Relaxed structures from a DFT study of the Si vacancy at the C core of the basal 30° Shockley partial in SiC (P63mc)

They can include metastable forms and reference structures, such as a clean host or a free molecule. Learned potentials proposed many of the starting structures, and made any amorphous part.

The defect in the dipole's cell (C448Si447, charge +2), relaxed in r2SCAN:
895
Lattice="19.1785 -20.1684 -0.681 18.2296 20.1684 0.7312 0 0 12.3107" pbc="T T T"
C 20.706 -0.314 0.021
Si 20.814 -2.204 0.141
C 15.369 -0.342 0.068
Si 11.821 0.235 0.055
C 17.268 -17.957 0.18
Si 20.834 -17.331 0.19
C 20.884 -15.441 0.245
C 20.898 -5.355 0.247
Si 19.105 -4.732 0.235
C 19.054 -2.836 0.163
C 24.432 -2.802 0.196
Si 15.488 -2.231 0.199
Si 26.203 -2.15 0.216
C 15.551 -15.434 0.278
Si 19.114 -14.808 0.255
C 19.139 -12.913 0.289
C 24.5 -12.925 0.311
Si 15.587 -12.286 0.324
Si 20.925 -12.29 0.29
C 15.594 -10.406 0.328
C 20.931 -10.398 0.302
Si 17.372 -9.774 0.304
Si 22.713 -9.765 0.323
C 17.366 -7.883 0.288
C 22.706 -7.862 0.319
Si 15.587 -7.268 0.305
Si 20.918 -7.247 0.287
C 15.571 -5.387 0.281
Si 13.789 -4.781 0.335
Si 24.471 -4.704 0.283
C 13.757 -2.902 0.314
C 13.805 -12.903 0.365
C 10.257 -10.392 0.435
C 26.287 -10.403 0.38
Si 12.038 -9.775 0.382
Si 28.07 -9.772 0.443
C 12.034 -7.898 0.367
Si 10.252 -7.294 0.435
Si 26.284 -7.22 0.39
C 10.247 -5.428 0.45
C 26.28 -5.302 0.361
Si 10.251 -2.365 0.414
C 28.067 -7.855 0.469
Si 8.476 -4.793 0.517
Si 29.896 -4.704 0.531
C 31.672 -5.348 0.585
C 8.479 -2.918 0.567
C 29.936 -2.797 0.582
C 3.219 -2.843 0.67
Si 4.999 -2.219 0.661
Si 31.755 -2.194 0.672
Si 8.633 0.244 0.657
C 5.067 -0.325 0.76
C 31.875 -0.296 0.812
Si 3.321 0.314 0.78
Si 35.422 0.322 0.823
Si 30.15 0.355 0.882
C 3.422 2.204 0.871
Si 7.044 2.791 0.938
Si 33.746 2.849 0.948
C 8.839 2.116 0.989
C 30.202 2.247 1.011
C 7.086 4.688 0.991
Si 5.3 5.34 0.961
Si 7.111 7.859 1.036
Si 28.486 2.984 1.141
Si 10.694 5.294 1.11
Si 32.022 5.382 1.064
C 10.688 7.21 1.115
C 12.492 4.672 1.236
C 28.489 4.83 1.164
Si 26.708 5.43 1.246
C 26.707 7.3 1.238
Si 12.471 7.848 1.191
Si 28.486 7.91 1.177
C 12.464 9.752 1.205
Si 24.925 10.403 1.236
C 24.93 12.282 1.234
Si 12.473 12.92 1.239
C 25 2.255 1.331
Si 12.514 2.771 1.325
C 23.182 4.754 1.328
Si 16.072 5.344 1.311
Si 21.4 5.377 1.344
C 16.051 7.242 1.271
C 21.384 7.266 1.31
Si 17.825 7.876 1.298
Si 23.15 7.902 1.289
C 17.817 9.765 1.289
C 23.149 9.778 1.271
Si 14.248 10.387 1.253
Si 19.595 10.401 1.293
C 14.252 12.291 1.275
C 19.603 12.294 1.302
Si 17.828 12.915 1.306
Si 23.159 12.912 1.278
C 17.852 14.806 1.337
C 23.175 14.793 1.31
Si 16.083 15.437 1.331
Si 21.411 15.433 1.342
C 14.334 2.181 1.407
C 19.705 2.215 1.431
Si 17.91 2.835 1.42
Si 23.218 2.872 1.382
C 17.864 4.723 1.35
C 16.129 17.335 1.387
Si 17.924 17.964 1.411
C 23.351 -0.298 1.55
Si 19.803 0.321 1.54
Si 25.069 0.361 1.469
C 17.998 19.86 1.487
C 18.056 -0.324 1.57
Si 14.439 0.288 1.59
C 19.928 -17.959 1.714
Si 18.168 -17.328 1.731
C 16.4 -2.85 1.738
C 21.733 -2.824 1.702
Si 18.151 -2.213 1.69
Si 23.499 -2.188 1.7
C 12.657 -0.364 1.705
C 18.213 -15.44 1.788
Si 16.449 -14.803 1.819
Si 21.791 -14.814 1.794
C 21.817 -12.915 1.826
Si 18.253 -12.289 1.833
Si 23.605 -12.294 1.848
C 18.26 -10.403 1.841
Si 20.039 -9.769 1.839
C 20.032 -7.872 1.828
Si 18.249 -7.255 1.821
C 18.229 -5.367 1.787
C 23.583 -5.335 1.824
Si 16.444 -4.744 1.801
Si 21.781 -4.722 1.78
C 27.207 -2.72 1.824
Si 12.832 -2.248 1.831
C 16.47 -12.914 1.854
Si 12.926 -12.272 1.916
C 12.928 -10.4 1.913
C 23.609 -10.395 1.867
Si 14.705 -9.773 1.871
Si 25.393 -9.764 1.91
C 14.698 -7.887 1.854
C 25.388 -7.849 1.918
Si 12.916 -7.276 1.896
Si 23.597 -7.235 1.862
C 12.898 -5.397 1.888
Si 27.191 -4.665 1.903
Si 9.364 -9.775 1.985
C 9.362 -7.904 1.979
Si 7.589 -7.277 2.037
Si 28.967 -7.231 2.024
C 28.976 -5.318 2.04
Si 11.119 -4.778 1.974
C 11.078 -2.864 2.002
C 7.596 -5.405 2.065
Si 5.838 -4.75 2.118
Si 32.585 -4.727 2.147
Si 7.658 -2.262 2.144
Si 29.052 -2.169 2.123
C 5.871 -2.857 2.178
C 32.632 -2.825 2.209
Si 2.348 -2.208 2.219
C 7.798 -0.369 2.236
Si 34.436 -2.203 2.254
C 2.414 -0.312 2.296
Si 0.665 0.319 2.312
Si 6.011 0.289 2.295
C 29.28 -0.292 2.418
C 34.523 -0.307 2.35
Si 32.777 0.332 2.376
Si 27.646 0.554 2.361
C 6.118 2.178 2.444
Si 4.339 2.822 2.428
C 32.849 2.22 2.481
Si 31.108 2.873 2.548
C 4.39 4.715 2.484
Si 9.775 2.729 2.612
C 9.788 4.648 2.616
C 31.126 4.753 2.609
Si 7.998 5.311 2.553
C 8.006 7.224 2.579
Si 9.791 7.848 2.643
C 27.625 2.372 2.706
Si 29.376 5.427 2.691
C 13.374 7.23 2.744
C 29.376 7.296 2.709
C 9.786 9.757 2.671
Si 11.569 10.39 2.735
Si 25.853 2.932 2.831
C 25.828 4.794 2.805
Si 13.393 5.326 2.775
Si 24.05 5.404 2.85
C 18.721 7.255 2.844
C 24.042 7.283 2.825
Si 15.153 7.864 2.798
Si 20.491 7.888 2.845
Si 25.815 7.909 2.783
C 15.144 9.759 2.798
C 20.486 9.772 2.831
C 25.814 9.777 2.767
Si 16.925 10.394 2.825
Si 22.261 10.406 2.815
C 11.569 12.301 2.762
C 16.932 12.292 2.84
C 22.268 12.292 2.819
Si 15.154 12.913 2.824
Si 20.496 12.917 2.843
C 11.601 2.133 2.872
C 22.362 2.23 2.942
Si 15.237 2.822 2.932
C 15.191 4.712 2.851
C 20.529 4.736 2.893
Si 18.743 5.362 2.883
C 15.178 14.809 2.854
C 20.517 14.803 2.874
Si 18.75 15.436 2.886
C 18.793 17.331 2.942
C 26.076 -0.245 3.04
C 17.039 2.205 2.969
Si 20.574 2.85 2.955
C 15.408 -0.337 3.121
C 20.716 -0.312 3.104
Si 17.151 0.31 3.084
Si 22.455 0.34 3.064
C 19.058 -2.834 3.243
Si 20.819 -2.202 3.22
C 17.269 -17.958 3.261
Si 20.835 -17.332 3.267
C 20.885 -15.442 3.322
Si 19.114 -14.808 3.332
C 20.899 -5.353 3.327
Si 19.106 -4.731 3.313
C 24.453 -2.788 3.27
Si 15.495 -2.225 3.264
Si 26.236 -2.135 3.293
Si 11.786 0.253 3.291
C 15.552 -15.435 3.357
C 13.805 -12.904 3.443
C 19.14 -12.914 3.367
C 24.498 -12.922 3.388
Si 15.587 -12.286 3.402
Si 20.925 -12.29 3.367
C 15.593 -10.405 3.404
C 20.932 -10.398 3.38
Si 17.371 -9.772 3.381
Si 22.713 -9.765 3.4
C 12.034 -7.897 3.447
C 17.364 -7.881 3.365
C 22.707 -7.861 3.397
Si 15.584 -7.263 3.383
Si 20.918 -7.246 3.365
C 15.567 -5.379 3.355
C 26.284 -5.3 3.434
Si 13.786 -4.762 3.401
Si 24.479 -4.697 3.358
C 13.75 -2.872 3.354
C 10.256 -10.393 3.516
C 26.287 -10.402 3.457
Si 12.037 -9.775 3.46
Si 28.07 -9.771 3.52
C 28.067 -7.855 3.546
Si 10.253 -7.289 3.503
Si 26.285 -7.219 3.465
C 10.249 -5.422 3.519
Si 8.477 -4.791 3.604
Si 29.897 -4.712 3.61
Si 10.232 -2.322 3.63
C 31.673 -5.351 3.664
C 8.475 -2.918 3.67
C 3.219 -2.843 3.743
C 29.939 -2.809 3.667
Si 4.998 -2.22 3.733
Si 31.758 -2.196 3.754
C 5.074 -0.325 3.808
Si 3.324 0.314 3.84
C 31.878 -0.297 3.905
Si 8.588 0.263 3.862
Si 35.424 0.321 3.907
Si 30.154 0.36 3.939
C 3.422 2.204 3.946
Si 7.031 2.806 4.019
Si 33.747 2.849 4.027
Si 5.297 5.344 4.038
C 8.807 2.142 4.08
C 30.219 2.241 4.093
C 7.079 4.698 4.07
Si 32.024 5.38 4.142
Si 7.11 7.86 4.112
C 10.216 -0.505 4.169
Si 28.507 2.95 4.205
C 28.487 4.804 4.248
Si 10.698 5.301 4.182
C 10.69 7.216 4.19
C 12.504 4.695 4.305
Si 26.71 5.423 4.323
C 16.053 7.248 4.349
C 26.709 7.293 4.316
Si 12.473 7.855 4.267
Si 28.486 7.909 4.258
C 12.465 9.757 4.282
C 23.149 9.777 4.349
Si 14.249 10.389 4.331
Si 24.925 10.403 4.314
C 24.929 12.281 4.314
Si 12.474 12.918 4.316
C 25.005 2.27 4.404
Si 12.538 2.803 4.39
C 17.867 4.726 4.428
C 23.183 4.756 4.405
Si 16.077 5.352 4.389
Si 21.399 5.378 4.421
C 21.384 7.266 4.388
Si 17.827 7.878 4.375
Si 23.151 7.901 4.366
C 17.818 9.767 4.366
Si 19.596 10.401 4.371
C 14.254 12.292 4.353
C 19.604 12.294 4.38
Si 17.829 12.916 4.385
Si 23.159 12.912 4.355
C 17.853 14.806 4.416
C 23.174 14.793 4.386
Si 16.083 15.437 4.41
Si 21.411 15.433 4.418
Si 25.115 0.396 4.522
C 14.361 2.195 4.477
C 19.711 2.216 4.508
Si 17.917 2.838 4.497
Si 23.216 2.876 4.457
C 16.13 17.334 4.469
Si 17.925 17.963 4.492
C 18.061 -0.32 4.648
C 23.395 -0.291 4.628
Si 14.543 0.301 4.649
Si 19.808 0.322 4.619
C 18 19.859 4.572
C 12.852 -0.363 4.735
C 19.932 -17.96 4.793
Si 18.171 -17.329 4.81
C 16.392 -2.843 4.816
C 21.745 -2.817 4.778
Si 18.149 -2.209 4.767
Si 23.514 -2.185 4.776
C 18.215 -15.44 4.866
Si 16.45 -14.803 4.897
Si 21.788 -14.81 4.871
C 16.47 -12.912 4.932
C 21.815 -12.913 4.904
Si 18.253 -12.289 4.911
Si 23.604 -12.294 4.926
C 18.259 -10.402 4.919
C 23.609 -10.395 4.945
Si 14.708 -9.776 4.949
Si 20.039 -9.768 4.917
C 14.706 -7.895 4.931
C 20.031 -7.871 4.905
Si 18.247 -7.253 4.898
Si 23.598 -7.234 4.938
C 18.226 -5.364 4.864
C 23.587 -5.332 4.898
Si 16.439 -4.738 4.878
Si 21.785 -4.719 4.857
C 27.2 -2.733 4.906
Si 12.878 -2.255 4.9
Si 12.925 -12.273 4.994
C 12.928 -10.4 4.991
Si 25.393 -9.763 4.987
C 25.389 -7.847 4.994
Si 12.931 -7.284 4.973
C 12.93 -5.417 4.962
Si 11.157 -4.832 5.042
Si 27.188 -4.675 4.981
Si 9.365 -9.768 5.064
C 9.365 -7.89 5.058
Si 7.589 -7.274 5.116
Si 28.966 -7.234 5.103
C 7.592 -5.403 5.145
C 28.974 -5.322 5.118
C 11.172 -3.002 5.056
Si 5.831 -4.753 5.196
Si 32.584 -4.728 5.226
Si 7.606 -2.247 5.222
Si 29.028 -2.186 5.186
C 5.846 -2.867 5.257
C 32.631 -2.827 5.29
Si 2.358 -2.208 5.299
Si 34.436 -2.204 5.334
C 7.615 -0.354 5.32
C 2.437 -0.312 5.376
C 29.18 -0.278 5.427
C 34.521 -0.308 5.433
Si 0.676 0.318 5.392
Si 5.929 0.306 5.38
Si 32.777 0.332 5.453
C 6.095 2.192 5.522
Si 4.33 2.834 5.506
C 32.851 2.219 5.563
Si 31.115 2.874 5.624
C 4.384 4.723 5.561
Si 7.999 5.315 5.628
Si 27.62 0.54 5.742
Si 9.795 2.75 5.669
C 9.794 4.661 5.689
C 31.127 4.751 5.688
C 8.006 7.226 5.657
Si 9.792 7.851 5.72
C 9.787 9.758 5.749
C 27.602 2.336 5.775
Si 13.399 5.343 5.849
Si 29.374 5.419 5.768
C 13.377 7.241 5.82
C 29.375 7.289 5.787
C 25.816 9.779 5.845
Si 11.57 10.39 5.814
C 11.57 12.301 5.841
C 10.248 -0.499 5.909
C 11.639 2.172 5.91
Si 25.828 2.937 5.917
C 15.195 4.722 5.929
C 25.827 4.792 5.885
Si 24.047 5.405 5.928
C 18.721 7.257 5.923
C 24.043 7.283 5.904
Si 15.155 7.869 5.877
Si 20.491 7.889 5.923
Si 25.816 7.909 5.861
C 15.145 9.762 5.877
C 20.486 9.772 5.909
Si 16.926 10.396 5.903
Si 22.261 10.407 5.893
C 16.932 12.293 5.918
C 22.269 12.294 5.897
Si 15.154 12.913 5.902
Si 20.496 12.918 5.921
C 15.178 14.808 5.933
C 17.047 2.211 6.047
C 22.365 2.232 6.018
Si 15.246 2.834 6.007
Si 20.574 2.851 6.033
C 20.529 4.737 5.971
Si 18.742 5.363 5.962
C 20.519 14.804 5.953
Si 18.752 15.437 5.965
C 18.798 17.332 6.022
Si 22.467 0.342 6.14
C 15.435 -0.324 6.213
C 20.725 -0.309 6.179
C 26.066 -0.262 6.164
Si 11.869 0.297 6.178
Si 17.169 0.317 6.173
C 17.269 -17.957 6.339
Si 20.836 -17.332 6.347
C 19.06 -2.832 6.319
Si 20.822 -2.2 6.296
C 15.552 -15.435 6.435
C 20.886 -15.442 6.4
Si 19.115 -14.808 6.411
C 19.14 -12.913 6.444
Si 20.926 -12.289 6.445
C 17.362 -7.879 6.444
Si 20.919 -7.245 6.441
C 15.564 -5.374 6.435
C 20.901 -5.351 6.402
Si 19.107 -4.729 6.39
Si 24.477 -4.702 6.438
C 24.451 -2.791 6.353
Si 15.5 -2.212 6.353
Si 26.234 -2.169 6.387
C 13.806 -12.905 6.521
C 24.499 -12.924 6.465
Si 15.588 -12.285 6.48
C 15.592 -10.404 6.483
C 20.932 -10.397 6.458
C 26.287 -10.401 6.535
Si 12.037 -9.772 6.538
Si 17.37 -9.771 6.459
Si 22.714 -9.764 6.478
C 12.033 -7.892 6.522
C 22.707 -7.86 6.473
Si 15.582 -7.259 6.46
Si 26.284 -7.222 6.544
C 26.282 -5.304 6.514
Si 13.784 -4.748 6.483
C 13.749 -2.85 6.452
Si 10.258 -2.296 6.525
C 10.257 -10.393 6.591
Si 28.071 -9.772 6.599
C 28.067 -7.856 6.625
Si 10.255 -7.278 6.589
C 10.254 -5.403 6.602
C 31.669 -5.347 6.742
Si 8.484 -4.776 6.67
Si 29.893 -4.709 6.686
C 8.496 -2.897 6.714
C 29.926 -2.795 6.739
C 3.225 -2.842 6.828
Si 5.007 -2.218 6.82
Si 31.748 -2.199 6.828
Si 8.677 0.257 6.762
C 5.083 -0.324 6.92
Si 3.33 0.314 6.939
C 31.844 -0.297 6.969
Si 35.422 0.322 6.984
Si 30.129 0.376 7.022
C 3.424 2.204 7.027
C 8.837 2.127 7.126
Si 7.043 2.794 7.084
Si 33.747 2.85 7.107
C 7.084 4.691 7.144
Si 5.3 5.341 7.114
C 30.208 2.246 7.167
Si 32.024 5.38 7.221
Si 7.109 7.862 7.189
Si 28.499 2.946 7.302
C 28.477 4.794 7.322
Si 10.696 5.306 7.26
C 10.688 7.219 7.268
Si 12.473 7.853 7.348
Si 28.486 7.909 7.333
Si 12.542 2.823 7.435
C 12.506 4.716 7.374
Si 26.704 5.423 7.405
C 16.051 7.248 7.429
C 26.708 7.293 7.394
Si 23.151 7.902 7.444
C 12.465 9.755 7.362
C 17.818 9.767 7.445
C 23.15 9.778 7.427
Si 14.249 10.389 7.409
Si 19.596 10.402 7.449
Si 24.925 10.404 7.392
C 14.252 12.293 7.431
C 24.93 12.283 7.392
Si 12.473 12.919 7.395
Si 23.159 12.913 7.435
C 14.358 2.213 7.548
C 24.998 2.268 7.489
Si 23.208 2.878 7.539
C 17.865 4.728 7.508
C 23.181 4.757 7.484
Si 16.074 5.352 7.471
Si 21.397 5.379 7.5
C 21.383 7.267 7.466
Si 17.826 7.878 7.455
C 19.603 12.294 7.458
Si 17.828 12.916 7.462
C 17.852 14.806 7.493
C 23.177 14.795 7.468
Si 16.082 15.437 7.488
Si 21.413 15.434 7.499
C 16.13 17.334 7.547
Si 25.092 0.394 7.641
C 19.709 2.217 7.587
Si 17.915 2.84 7.578
Si 17.924 17.963 7.569
C 17.998 19.859 7.648
C 12.808 -0.354 7.66
C 18.066 -0.319 7.731
C 23.381 -0.294 7.708
Si 14.508 0.328 7.718
Si 19.809 0.323 7.698
Si 18.153 -2.209 7.846
C 19.93 -17.959 7.871
Si 18.17 -17.327 7.887
C 18.214 -15.439 7.944
Si 21.792 -14.814 7.949
C 18.229 -5.365 7.94
Si 21.783 -4.72 7.935
C 16.4 -2.846 7.893
C 21.741 -2.819 7.857
Si 23.508 -2.188 7.858
Si 16.45 -14.802 7.974
C 16.471 -12.913 8.009
C 21.817 -12.915 7.981
Si 18.254 -12.289 7.988
Si 23.605 -12.294 8.003
C 18.26 -10.402 7.996
C 23.609 -10.395 8.022
Si 14.703 -9.77 8.026
Si 20.039 -9.768 7.994
C 14.694 -7.881 8.008
C 20.032 -7.871 7.982
Si 12.913 -7.263 8.048
Si 18.248 -7.253 7.975
Si 23.597 -7.235 8.016
C 12.895 -5.376 8.036
C 23.585 -5.333 7.977
Si 16.444 -4.739 7.954
C 27.192 -2.741 7.991
Si 12.832 -2.196 8.002
Si 12.925 -12.273 8.07
C 12.927 -10.4 8.066
Si 9.364 -9.771 8.138
Si 25.393 -9.764 8.066
C 9.363 -7.898 8.13
C 25.388 -7.849 8.073
Si 11.119 -4.739 8.126
Si 27.186 -4.68 8.063
Si 7.591 -7.269 8.19
Si 28.966 -7.233 8.182
C 7.604 -5.394 8.219
C 28.973 -5.318 8.196
C 11.075 -2.791 8.15
Si 5.845 -4.743 8.274
Si 32.582 -4.725 8.304
C 5.891 -2.848 8.335
Si 7.688 -2.249 8.301
Si 29.018 -2.187 8.27
C 32.625 -2.822 8.365
Si 2.352 -2.207 8.375
Si 34.431 -2.203 8.41
C 7.867 -0.357 8.387
Si 6.043 0.29 8.45
C 2.419 -0.312 8.452
C 29.15 -0.273 8.504
C 34.507 -0.306 8.506
Si 0.668 0.32 8.468
Si 32.757 0.335 8.532
C 6.128 2.179 8.598
C 32.843 2.22 8.639
Si 4.345 2.821 8.583
C 4.393 4.715 8.639
Si 9.756 2.743 8.734
Si 31.106 2.875 8.711
Si 7.991 5.319 8.706
C 8.003 7.229 8.734
C 9.778 4.666 8.764
C 31.123 4.752 8.764
Si 29.371 5.418 8.848
Si 9.791 7.848 8.8
C 9.786 9.756 8.828
Si 27.604 0.542 8.912
C 11.587 2.341 8.942
C 27.592 2.336 8.865
Si 13.389 5.324 8.937
C 13.373 7.23 8.904
C 29.373 7.288 8.86
Si 25.815 7.909 8.939
C 25.815 9.778 8.921
Si 11.569 10.389 8.892
C 11.569 12.301 8.919
Si 25.819 2.937 9.007
C 15.189 4.715 9.012
C 25.824 4.793 8.965
Si 18.741 5.363 9.041
Si 24.044 5.406 9.009
C 18.72 7.256 9.001
C 24.042 7.284 8.981
Si 15.152 7.865 8.957
Si 20.49 7.889 9.002
C 15.143 9.76 8.955
C 20.486 9.772 8.986
Si 16.924 10.394 8.981
Si 22.261 10.407 8.97
C 16.931 12.292 8.995
C 22.268 12.293 8.974
Si 15.153 12.914 8.98
Si 20.496 12.917 8.998
C 15.176 14.809 9.01
C 20.518 14.804 9.03
Si 18.751 15.436 9.042
C 17.036 2.206 9.125
C 22.357 2.231 9.097
Si 15.233 2.827 9.089
Si 20.569 2.852 9.113
C 20.527 4.737 9.05
C 18.795 17.331 9.098
C 26.038 -0.267 9.237
Si 17.148 0.311 9.245
Si 22.445 0.339 9.221
C 15.403 -0.337 9.272
C 20.708 -0.312 9.255
C 17.267 -17.956 9.414
Si 20.837 -17.332 9.422
C 19.055 -2.834 9.399
C 24.445 -2.794 9.433
Si 15.491 -2.226 9.418
Si 20.815 -2.201 9.375
C 15.551 -15.434 9.511
C 20.886 -15.442 9.477
Si 19.115 -14.808 9.488
C 19.14 -12.913 9.522
C 24.497 -12.921 9.544
Si 20.926 -12.29 9.522
C 20.932 -10.398 9.535
Si 17.371 -9.772 9.536
C 17.364 -7.881 9.519
Si 15.584 -7.263 9.537
Si 20.918 -7.247 9.519
C 15.567 -5.379 9.509
C 20.899 -5.353 9.48
Si 19.105 -4.731 9.468
Si 24.474 -4.703 9.517
C 13.746 -2.875 9.508
Si 26.226 -2.166 9.472
C 13.805 -12.904 9.597
Si 15.588 -12.286 9.555
C 15.593 -10.405 9.557
C 26.287 -10.402 9.614
Si 12.037 -9.773 9.612
Si 22.713 -9.765 9.555
C 12.034 -7.895 9.598
C 22.706 -7.862 9.551
Si 26.284 -7.223 9.623
C 26.28 -5.306 9.594
Si 13.786 -4.763 9.551
C 10.257 -10.391 9.667
Si 28.07 -9.772 9.677
C 28.067 -7.856 9.703
Si 10.255 -7.285 9.652
C 10.253 -5.416 9.666
C 31.668 -5.345 9.819
Si 8.486 -4.781 9.761
Si 29.89 -4.703 9.767
C 8.497 -2.904 9.832
C 29.92 -2.787 9.82
Si 10.274 -2.299 9.826
C 3.224 -2.841 9.897
Si 5.007 -2.217 9.887
Si 31.741 -2.194 9.907
C 5.086 -0.323 9.957
C 31.829 -0.292 10.049
Si 3.331 0.314 9.991
Si 8.619 0.297 10.043
Si 35.42 0.323 10.057
Si 30.102 0.38 10.143
C 3.427 2.204 10.101
C 8.821 2.158 10.231
C 30.196 2.253 10.248
Si 7.034 2.809 10.174
Si 33.745 2.85 10.183
C 7.079 4.7 10.225
Si 5.297 5.345 10.194
Si 10.695 5.29 10.338
Si 32.023 5.381 10.298
C 10.689 7.209 10.346
Si 7.109 7.861 10.269
Si 28.479 2.951 10.403
C 28.479 4.804 10.398
Si 12.47 7.848 10.427
Si 28.485 7.911 10.409
C 12.464 9.752 10.44
Si 12.515 2.726 10.535
C 12.492 4.66 10.458
Si 26.704 5.427 10.485
C 16.051 7.244 10.508
C 21.383 7.267 10.543
C 26.707 7.297 10.471
Si 17.825 7.877 10.533
Si 23.15 7.903 10.522
C 17.817 9.766 10.522
C 23.15 9.779 10.504
Si 14.247 10.388 10.487
Si 19.595 10.401 10.526
Si 24.925 10.405 10.467
C 14.251 12.293 10.508
C 19.603 12.294 10.536
C 24.93 12.284 10.465
Si 12.472 12.92 10.473
Si 17.827 12.915 10.54
Si 23.16 12.914 10.509
C 23.177 14.796 10.539
C 10.112 -0.599 10.632
C 14.338 2.168 10.622
C 24.987 2.26 10.567
Si 23.208 2.875 10.617
C 17.863 4.724 10.587
C 23.179 4.757 10.562
Si 16.071 5.346 10.55
Si 21.397 5.379 10.578
C 17.852 14.806 10.571
Si 16.082 15.437 10.565
Si 21.413 15.434 10.573
C 16.129 17.335 10.622
Si 17.924 17.964 10.645
Si 25.067 0.374 10.721
C 19.703 2.214 10.666
Si 17.908 2.835 10.657
C 17.997 19.86 10.723
C 18.043 -0.324 10.809
C 23.349 -0.294 10.769
Si 14.479 0.28 10.769
Si 19.794 0.32 10.776
C 19.932 -17.96 10.947
C 21.733 -2.823 10.933
Si 18.143 -2.213 10.923
Si 23.496 -2.185 10.934
Si 18.17 -17.328 10.963
C 18.214 -15.44 11.02
Si 21.788 -14.81 11.027
C 18.225 -5.366 11.018
Si 16.438 -4.742 11.033
Si 21.781 -4.722 11.013
C 16.386 -2.847 10.971
C 12.852 -0.495 11.049
Si 16.449 -14.802 11.051
C 16.469 -12.912 11.086
C 21.815 -12.913 11.059
Si 12.926 -12.271 11.147
Si 18.253 -12.289 11.066
Si 23.604 -12.294 11.082
C 12.929 -10.398 11.144
C 18.26 -10.403 11.073
C 23.609 -10.396 11.101
Si 14.71 -9.779 11.103
Si 20.039 -9.769 11.071
Si 25.392 -9.764 11.144
C 14.709 -7.899 11.086
C 20.031 -7.872 11.06
Si 12.934 -7.293 11.126
Si 18.247 -7.255 11.053
Si 23.596 -7.236 11.094
C 12.934 -5.431 11.115
C 23.582 -5.337 11.054
Si 27.187 -4.674 11.142
C 27.192 -2.739 11.067
Si 12.874 -2.331 11.08
Si 9.366 -9.769 11.216
C 9.366 -7.892 11.207
C 25.387 -7.849 11.152
Si 11.154 -4.861 11.203
C 11.171 -3.046 11.239
Si 7.589 -7.275 11.267
Si 28.966 -7.231 11.259
C 7.593 -5.404 11.295
C 28.973 -5.319 11.274
Si 5.832 -4.752 11.35
Si 32.583 -4.725 11.38
C 5.849 -2.865 11.412
C 32.629 -2.823 11.438
Si 7.61 -2.245 11.379
Si 29.016 -2.159 11.362
Si 2.357 -2.207 11.451
Si 34.433 -2.202 11.484
C 2.436 -0.312 11.525
C 7.609 -0.345 11.486
Si 0.675 0.319 11.543
Si 5.923 0.31 11.535
C 29.142 -0.257 11.628
C 34.514 -0.305 11.577
Si 32.768 0.336 11.605
C 6.099 2.195 11.678
C 32.844 2.222 11.713
Si 4.331 2.835 11.663
C 4.385 4.723 11.717
Si 9.794 2.737 11.835
Si 31.104 2.876 11.788
C 9.793 4.65 11.849
C 31.124 4.755 11.84
Si 8 5.31 11.786
C 8.006 7.223 11.812
C 27.585 2.376 11.937
Si 29.374 5.429 11.921
C 29.375 7.296 11.935
Si 9.792 7.845 11.877
C 9.786 9.755 11.905
C 25.819 4.801 12.041
Si 13.384 5.308 12.011
C 13.37 7.219 11.979
Si 15.15 7.86 12.033
Si 25.814 7.912 12.016
C 15.141 9.757 12.032
C 25.816 9.781 11.998
Si 11.569 10.389 11.969
Si 22.261 10.407 12.047
C 11.569 12.301 11.996
C 11.62 2.12 12.083
Si 25.829 2.941 12.071
C 15.184 4.7 12.086
C 20.527 4.736 12.127
Si 18.741 5.362 12.117
Si 24.044 5.409 12.085
C 18.721 7.255 12.078
C 24.041 7.287 12.059
Si 20.491 7.888 12.079
C 20.486 9.772 12.064
Si 16.923 10.393 12.058
C 16.93 12.291 12.073
C 22.269 12.294 12.051
Si 15.153 12.913 12.058
Si 20.496 12.918 12.075
C 15.177 14.809 12.087
C 20.519 14.804 12.106
Si 18.752 15.437 12.119
C 10.189 -0.566 12.191
C 25.946 -0.286 12.242
C 17.027 2.2 12.204
C 22.358 2.23 12.176
Si 15.219 2.807 12.166
Si 20.571 2.85 12.19
C 18.797 17.332 12.174
Si 17.129 0.307 12.33
Si 22.445 0.337 12.293
Si 27.581 0.559 12.292
